Relaxed structures: Ir(111) on Ti-ended PbTiO3(100) (tetragonal perovskite structure)

The metal film is strained to fit the substrate, and the learned potential PET-MAD placed it. DFT then relaxed the substrate's upper half and the film's two nearest planes, with the rest of the film rigid.

The substrate's slab alone (36 O, 12 Pb and 12 Ti atoms), relaxed in r2SCAN+rVV10:
60
Lattice="3.8744 4.215 0 -7.7487 8.43 0 0 0 29.5392" pbc="T T F"
O -1.937 2.619 5.501
O 1.937 2.619 5.501
Pb -0.003 3.999 5.5
O -5.811 6.834 5.501
O -1.937 6.834 5.501
Pb -3.878 8.214 5.5
Pb -0.003 8.214 5.5
Pb -3.878 12.429 5.5
Ti -1.937 2.232 7.343
Ti 1.937 2.232 7.343
O -1.935 4.669 7.339
O 1.939 4.669 7.339
Ti -5.812 6.447 7.343
Ti -1.937 6.447 7.343
O -5.81 8.884 7.339
O -1.935 8.884 7.339
O 0 2.63 7.377
O -3.874 6.845 7.377
O 0 6.845 7.377
O -3.874 11.06 7.377
O -1.937 2.609 9.332
O 1.937 2.609 9.332
Pb 0 4.192 9.332
O -5.812 6.824 9.332
O -1.937 6.824 9.332
Pb -3.874 8.407 9.332
Pb 0 8.407 9.332
Pb -3.874 12.622 9.332
Ti -1.937 2.258 11.228
Ti 1.937 2.258 11.228
Ti -5.811 6.473 11.228
Ti -1.937 6.473 11.228
O 0 2.618 11.263
O -1.937 4.713 11.259
O 1.937 4.713 11.259
O -3.874 6.833 11.263
O 0 6.833 11.263
O -5.811 8.928 11.259
O -1.937 8.928 11.259
O -3.874 11.048 11.263
O -1.937 2.588 13.215
O 1.937 2.588 13.215
O -5.812 6.803 13.215
O -1.937 6.803 13.215
Pb 0 0.068 13.357
Pb -3.874 4.282 13.357
Pb 0 4.282 13.357
Pb -3.874 8.497 13.357
Ti -1.937 2.282 15.017
Ti 1.937 2.282 15.017
Ti -5.811 6.497 15.017
Ti -1.937 6.497 15.017
O -1.937 4.741 15.07
O 1.937 4.742 15.07
O -5.812 8.957 15.07
O -1.937 8.957 15.07
O 0 2.599 15.217
O -3.874 6.814 15.217
O 0 6.814 15.217
O -3.874 11.029 15.217

The strained film alone (40 Ir atoms), relaxed in r2SCAN+rVV10:
40
Lattice="3.8744 4.215 0 -7.7487 8.43 0 0 0 29.5392" pbc="T T F"
Ir -0.441 0.587 17.596
Ir 1.497 2.695 17.596
Ir -1.215 3.116 17.596
Ir 0.722 5.224 17.596
Ir -1.99 5.645 17.596
Ir -4.702 6.067 17.596
Ir -0.053 7.753 17.596
Ir -2.765 8.174 17.596
Ir -5.477 8.596 17.596
Ir -3.54 10.703 17.596
Ir -0.002 2.112 19.753
Ir 1.936 4.22 19.753
Ir -0.777 4.641 19.753
Ir -3.489 5.063 19.753
Ir 1.161 6.749 19.753
Ir -1.551 7.17 19.753
Ir -4.263 7.592 19.753
Ir -6.975 8.013 19.753
Ir -2.326 9.699 19.753
Ir -5.038 10.121 19.753
Ir 0.429 3.651 21.904
Ir -2.284 4.073 21.904
Ir 2.366 5.759 21.904
Ir -0.346 6.18 21.904
Ir -3.058 6.602 21.904
Ir -5.77 7.023 21.904
Ir -1.121 8.709 21.904
Ir -3.833 9.131 21.904
Ir -6.545 9.552 21.904
Ir -4.608 11.66 21.904
Ir -0.346 0.56 24.117
Ir 1.591 2.668 24.117
Ir -1.121 3.089 24.117
Ir 0.816 5.197 24.117
Ir -1.896 5.618 24.117
Ir -4.608 6.04 24.117
Ir 0.041 7.726 24.117
Ir -2.671 8.147 24.117
Ir -5.383 8.569 24.117
Ir -3.446 10.676 24.117
